Crystal record: K2AuCuTe2 (C2/m)

This crystal was derived from Cs2AuCuSe2 (C2/m; itself a constructed crystal) by replacing Cs by K, then replacing Se by Te.

We optimised the atoms and lattice with plane-wave r2SCAN in our DFT code, keeping the symmetry. We then ran the hybrid HSE06 (VASP) on the result. For comparison we relaxed it with PBEsol (VASP).

Computing times, on virtual CPUs of a shared AMD EPYC server
Method | k-points | One run
r2SCAN (our DFT code) | 5×5×5 | 54 s on 1 CPU
PBEsol (VASP) | 5×5×5 | not given
r2SCAN+D4 (our DFT code) | 5×5×5 | 93 s on 1 CPU
TASK (GPAW) | 5×5×5 | not given
HSE06 (VASP) | 3×3×3 | not given
DSH (our DFT code) | 3×3×3 | 64 s on 1 CPU
One run is the wall time to compute the 6-atom cell from scratch, at fixed geometry with those k-points, plus any analysis of its bands, orbitals and charges, which differs between methods. One run of DSH (our DFT code) leaves out the run for its permittivity.

Spin-orbit coupling is left out of the properties listed below, though the crystal holds Te.

The crystal is monoclinic, C2/m (No. 12), with a = 15.834 Å, b = 5.155 Å, c = 5.276 Å, β = 90.1°. Its sites are Cu 2a (0, 0, 0); Te 4i (0.1372, 0, 0.219); K 4i (0.3626, 0, 0.278); Au 2c (0, 0, 1/2).

Property | r2SCAN | HSE06 | PBEsol
Band gap (eV) | 1.51 | 2.10 | 1.17
Formation energy (eV/atom) | −0.727 | n/a | −0.549
Volume per atom (Å³) | 35.89 | n/a | 34.85
Mean static permittivity | 8.3 | n/a | 10.0
Harmonic-mean electron mass (m_e) | 0.346 | n/a | 0.306
Harmonic-mean hole mass (m_e) | 0.36 | n/a | 0.30

In r2SCAN the gap is indirect; the valence edge is mainly Te p and Cu d; the conduction edge is mainly K s, Au p and Cu p. Local-orbital PBEsol in the program SIESTA disagrees on the harmonic-mean hole mass, giving 0.64 m_e. TASK in the program GPAW disagrees on the harmonic-mean electron mass, giving 0.469 m_e.

At 0 K, r2SCAN finds no imaginary vibration at the zone centre, though PBEsol finds almost no stiffness against one strain.